Relaxed structures from a DFT study of an O vacancy near the interface of nitrided SiO2 on the polar faces of 4H-SiC

They can include metastable forms and reference structures, such as a clean host or a free molecule. Learned potentials proposed many of the starting structures, and made any amorphous part.

A reaction's end (C83H5N13O62Si122), relaxed in HSE06:
285
Lattice="11.0972 0 0 -0.4268 11.089 0 -0.4669 -0.38 26.8402" pbc="T T T"
C 8.008 0.719 0.546
C 2.052 2.072 0.729
C 3.309 7.305 0.694
C 0.223 7.956 0.674
C 10.151 2.947 0.812
C 6.353 6.534 0.76
N 5.026 1.397 0.941
C 1.24 5.075 0.886
N 8.392 8.806 0.898
N 5.423 9.586 0.882
N 10.564 10.986 0.912
N 7.116 3.628 0.982
N 4.214 4.303 0.993
N 9.27 5.84 1.014
N 2.47 10.267 0.957
Si 9.748 1.148 1.322
Si 5.044 7.874 1.297
Si 2.011 8.567 1.332
Si 10.065 9.304 1.301
Si 7.122 10.028 1.264
Si 1.597 0.34 1.377
Si 6.702 1.923 1.358
Si 3.78 2.608 1.379
Si 0.787 3.348 1.438
Si 8.797 4.154 1.438
Si 2.968 5.536 1.443
Si 8.066 7.095 1.407
Si 4.158 10.779 1.378
Si 5.862 4.797 1.451
Si -0.14 6.266 1.476
C 9.7 1.157 3.221
C 6.728 1.883 3.248
C 5.009 7.801 3.206
C 2.008 8.521 3.229
C 10.143 9.263 3.212
C 7.146 10.056 3.19
C 1.595 0.403 3.261
C 3.73 2.617 3.27
C 0.764 3.358 3.301
C 8.85 4.113 3.304
C 5.873 4.854 3.312
C 2.901 5.591 3.306
C -0.103 6.315 3.324
C 7.995 7.083 3.28
C 4.158 10.76 3.26
Si 8.854 10.512 3.849
Si 6.293 0.168 3.883
Si 3.303 0.897 3.899
Si 0.316 1.631 3.891
Si 8.424 2.38 3.893
Si 5.444 3.117 3.904
Si 2.471 3.857 3.919
Si 10.565 4.588 3.925
Si 7.574 5.356 3.924
Si 4.601 6.092 3.911
Si 1.607 6.815 3.911
Si 9.705 7.566 3.907
Si 6.714 8.327 3.862
Si 3.724 9.033 3.868
Si 0.738 9.764 3.877
C 6.289 0.174 5.781
C 3.303 0.909 5.79
C 0.314 1.642 5.78
C 8.426 2.386 5.783
C 5.446 3.129 5.789
C 2.462 3.871 5.798
C 10.564 4.606 5.801
C 7.571 5.362 5.801
C 4.594 6.101 5.794
C 1.602 6.829 5.798
C 9.701 7.574 5.79
C 6.707 8.32 5.767
C 3.723 9.04 5.773
C 0.74 9.771 5.773
C 8.849 10.515 5.753
Si 1.594 0.406 6.397
Si 9.703 1.146 6.39
Si 6.72 1.897 6.412
Si 3.741 2.637 6.408
Si 0.75 3.372 6.405
Si 8.847 4.122 6.399
Si 5.865 4.862 6.416
Si 2.89 5.602 6.412
Si -0.114 6.343 6.403
Si 7.99 7.09 6.411
Si 5.007 7.823 6.415
Si 2.021 8.551 6.421
Si 10.13 9.296 6.408
Si 7.141 10.036 6.403
Si 4.154 10.765 6.41
C 1.595 0.409 8.277
C 9.701 1.149 8.267
C 6.716 1.908 8.299
C 3.743 2.65 8.284
C 0.748 3.383 8.284
C 8.839 4.138 8.268
C 5.857 4.87 8.3
C 2.889 5.61 8.289
C -0.12 6.359 8.277
C 7.989 7.096 8.301
C 5.002 7.826 8.305
C 2.017 8.559 8.318
C 10.13 9.308 8.302
C 7.137 10.042 8.296
C 4.15 10.771 8.306
Si -0.106 -0.057 8.932
Si 7.997 0.678 8.926
Si 5.005 1.412 8.93
Si 2.045 2.125 8.88
Si 10.103 2.885 8.853
Si 7.14 3.643 8.919
Si 4.154 4.375 8.939
Si 1.173 5.145 8.879
Si 9.279 5.861 8.913
Si 6.282 6.597 8.934
Si 0.302 8.072 8.947
Si 8.423 8.823 8.933
Si 5.431 9.544 8.943
Si 3.298 7.328 8.952
Si 2.441 10.283 8.954
C 2.052 2.121 10.739
C 10.092 2.892 10.698
C 1.171 5.166 10.739
C -0.102 -0.038 10.839
C 7.996 0.693 10.821
C 4.995 1.42 10.82
C 7.144 3.66 10.806
C 4.152 4.384 10.845
C 9.281 5.873 10.803
C 6.281 6.604 10.829
C 8.423 8.842 10.826
C 5.424 9.541 10.844
C 3.287 7.327 10.857
C 0.287 8.08 10.855
C 2.434 10.285 10.867
Si 0.738 3.391 11.128
Si 9.714 1.206 11.434
Si 6.702 1.936 11.412
Si 8.875 4.14 11.395
Si 7.998 7.11 11.42
Si 7.13 10.062 11.449
Si 1.598 0.452 11.503
Si 3.71 2.656 11.451
Si 5.87 4.881 11.461
Si 2.85 5.597 11.479
Si -0.116 6.339 11.473
Si 4.992 7.809 11.489
Si 1.992 8.553 11.486
Si 10.124 9.342 11.478
Si 4.152 10.783 11.464
C 0.737 3.387 12.851
C 9.726 1.243 13.34
C 6.675 1.959 13.269
C 8.913 4.15 13.278
C 8.001 7.129 13.285
C 7.121 10.08 13.337
C 3.688 2.676 13.36
C 5.907 4.897 13.374
C 2.825 5.562 13.413
C -0.127 6.32 13.425
C 4.971 7.783 13.413
C 1.973 8.547 13.372
C 10.112 9.383 13.393
C 4.158 10.777 13.361
C 1.597 0.478 13.497
Si 6.293 0.251 13.938
Si 0.359 1.906 13.887
Si 8.394 2.465 13.861
Si 2.208 3.799 13.869
Si -0.378 4.451 13.861
Si 7.668 5.398 13.89
Si 3.688 9.045 13.937
Si 3.347 0.952 13.998
Si 5.424 3.195 13.965
Si 4.551 6.02 14.045
Si 9.676 7.648 13.95
Si 6.703 8.332 13.957
Si 8.799 10.635 13.959
Si 1.566 6.79 14.071
Si 0.721 9.801 14.075
C 0.723 3.371 15.165
H 8.355 2.571 15.313
H 6.72 8.328 15.438
O 7.945 5.503 15.509
O 3.674 1.035 15.618
O 3.478 8.979 15.561
O 8.557 10.816 15.592
N 6.366 0.543 15.663
N 5.389 3.173 15.728
O 4.528 5.72 15.686
N 9.489 7.831 15.666
N 0.736 9.465 15.822
N 1.619 6.831 15.851
Si 5.092 1.541 16.265
H 0.702 3.345 16.252
Si 2.126 8.466 16.299
Si 8.957 6.376 16.421
Si 7.86 0.457 16.53
Si 4.986 4.536 16.72
O 10.322 5.491 16.684
Si -0.622 8.811 16.697
O 8.553 1.812 17.132
Si 0.587 6.281 17.155
O 6.088 5.209 17.707
O 8.169 6.814 17.739
O 0.019 7.705 17.71
O 3.906 3.931 17.822
O 2.578 8.432 17.833
O 9.774 9.711 17.844
O 4.953 1.558 17.884
O 6.982 10.763 17.857
H 8.225 2.145 17.97
O 1.126 5.642 18.571
Si 6.866 6.336 18.554
Si 3.984 2.574 18.725
O 0.281 0.636 18.866
O 2.521 1.922 18.907
O 5.951 7.631 18.882
Si 10.01 10.459 19.251
Si 7.49 0.033 19.419
Si 2.401 8.79 19.385
O 2.084 10.376 19.429
Si 1.734 0.705 19.581
O 8.576 10.8 19.847
O 7.393 1.605 19.9
O 7.457 5.695 19.902
Si 0.646 6.31 20.01
Si 5.411 8.62 20.042
O 5.888 10.173 19.977
O 10.12 6.089 20.125
O 1.31 7.801 20.064
O 3.813 8.554 20.116
O 4.552 2.744 20.218
O -0.363 9.809 20.585
Si 8.793 5.372 20.743
O 8.917 3.734 20.765
O 1.435 0.862 21.182
Si 7.883 2.543 21.174
O 1.2 5.619 21.372
O 6.024 8.119 21.446
Si 5.112 2.553 21.715
O 6.556 3.282 21.745
Si 0.223 10.676 21.846
O 5.446 1.026 22.166
O 8.542 5.959 22.222
O 7.694 10.115 22.173
O 8.531 1.615 22.328
Si 6.6 9.026 22.647
O 10.526 0.029 22.785
O 4.036 3.1 22.768
O 1.276 9.914 22.813
Si 8.943 0.176 22.948
Si 1.308 5.744 22.976
O 2.347 6.885 23.44
O 5.411 9.814 23.389
O 1.855 4.331 23.504
Si 7.738 6.442 23.523
Si 5.316 0.233 23.573
O 7.351 7.998 23.594
O 6.399 5.552 23.702
O -0.074 6.088 23.732
O 3.753 0.19 23.882
Si 3.197 3.63 24.031
Si 2.063 10.336 24.169
O 8.559 -0.031 24.523
O 4.602 7.265 24.625
O 6.14 0.931 24.8
O 4.176 4.649 24.809
Si 5.29 5.811 24.836
O 8.659 6.354 24.823
Si 3.013 7.49 24.771
O 2.597 9.023 24.913
O 2.657 2.504 25.053
Si 10.177 6 25.109
O 1.553 0.099 25.16
O -0.03 2.094 25.225
O 8.334 2.345 25.324
Si 7.617 0.87 25.5
O 10.102 4.423 25.495
Si 1.453 1.624 25.696
Si 9.784 2.879 25.835
O 2.578 6.706 26.131
O -0.288 7.138 26.12
O 6.101 5.876 26.222
H 0.822 4.697 26.639
